Relaxed structures from a DFT study of the aqueous cleavage of the Ta-N bond of TaO(OH)2-NHTaO(OH)2 (a cluster model of the oxidised surface of a nitride of Ta) by HO2⁻ (keeping its O-O bond); 3 further explicit waters

They can include metastable forms and fragments. Learned potentials proposed many of the starting structures.

The reactants' complex (12 H, 1 N, 11 O and 2 Ta atoms, charge -1, singlet), relaxed in B3LYP-D4 in a continuum of water:
26
pbc="F F F"
O 3.086 -0.489 1.551
Ta 1.691 -0.847 0.526
O 0.233 -1.163 1.896
O 2.372 -0.273 -1.283
N 0.867 1.275 0.56
Ta -0.727 1.974 -0.788
O -0.783 3.743 -0.687
O -2.217 1.447 -1.966
O 0.674 1.659 -2.122
O -2.537 -1.121 0.284
O -2.304 -1.77 1.553
O -0.143 -1.327 -0.918
O -1.891 1.366 0.768
O 2.005 -2.785 0.255
H 0.281 -0.665 2.724
H 3.294 0.02 -1.326
H 0.626 1.478 1.534
H -0.151 -0.97 -1.819
H 1.342 0.945 -1.968
H -1.323 -1.595 1.71
H -2.408 -0.141 0.5
H -1.074 -1.28 -0.572
H -1.591 1.419 1.686
H 1.684 1.861 0.36
H -2.394 0.512 -2.15
H 1.387 -3.273 -0.31

The products' complex (12 H, 1 N, 11 O and 2 Ta atoms, charge -1, singlet), relaxed in B3LYP-D4 in a continuum of water:
26
pbc="F F F"
O -3.103 -1.402 -2.569
Ta -1.702 -0.927 -1.595
O -2.073 0.771 -0.711
O -0.509 -2.47 -1.484
N -2.357 -1.725 0.44
Ta 1.331 0.01 0.802
O 1.594 0.76 -1.005
O 1.603 -1.873 0.223
O -0.037 -0.719 2.057
O -0.028 1.605 0.969
O 0.376 2.814 0.272
O 2.594 3.362 1.989
O 2.77 0.545 1.695
O -0.428 0.042 -2.814
H -1.415 1.108 -0.054
H 0.286 -2.378 -0.905
H -2.468 -2.742 0.472
H 2.482 -2.169 -0.057
H -0.462 -0.133 2.7
H 0.867 2.44 -0.498
H -1.616 -1.472 1.116
H 2.802 2.404 2.002
H -3.228 -1.307 0.778
H 1.812 3.386 1.401
H 0.927 0.548 -1.704
H -0.017 -0.48 -3.52

An intermediate (12 H, 1 N, 11 O and 2 Ta atoms, charge -1, singlet), relaxed in B3LYP-D4 in a continuum of water:
26
pbc="F F F"
O -1.788 1.617 -2.83
Ta -0.633 1.127 -1.58
O -1.28 2.167 0.048
O 0.889 2.335 -1.764
N -1.63 -0.457 -0.423
Ta -0.407 -1.216 1.354
O 0.215 -2.672 0.2
O 0.604 -1.719 2.951
O -2.034 -2.154 1.871
O 2.016 -0.866 -0.555
O 1.08 -0.138 0.274
O 2.332 2.218 0.621
O -0.711 0.569 2.034
O 0.339 -0.379 -2.494
H -1.073 3.112 0.048
H 1.523 2.411 -1.014
H -2.538 -0.116 -0.094
H 1.92 1.316 0.623
H -2.817 -2.315 1.327
H -0.902 1.332 1.421
H -0.123 -1.133 -2.887
H 3.288 2.06 0.603
H 1.015 -2.477 -0.325
H -1.842 -1.248 -1.038
H 0.994 -2.597 3.075
H 1.566 -0.777 -1.445

An intermediate (12 H, 1 N, 11 O and 2 Ta atoms, charge -1, singlet), relaxed in B3LYP-D4 in a continuum of water:
26
pbc="F F F"
O -3.167 -0.902 1.473
Ta -1.862 -1.302 0.34
O -0.273 -1.381 1.625
O -2.787 -0.972 -1.387
N -1.11 0.818 0.046
Ta 0.8 1.81 -0.528
O 0.161 3.297 -1.242
O 0.618 0.435 -2.033
O 0.945 2.332 1.403
O 2.453 0.269 1.897
O 1.745 -0.136 0.709
O -0.094 -1.864 -1.137
O 2.714 2.027 -0.966
O -2.085 -3.278 0.324
H -0.454 -1.095 2.532
H -2.294 -0.921 -2.218
H -1.793 1.212 -0.61
H 0.665 -2.286 -0.706
H 0.765 3.24 1.683
H 0.96 -0.682 1.091
H 2.029 1.156 2.054
H 0.261 -1.012 -1.555
H 3.342 1.315 -0.773
H -1.334 1.264 0.942
H 1.309 0.467 -2.71
H -1.516 -3.81 -0.252
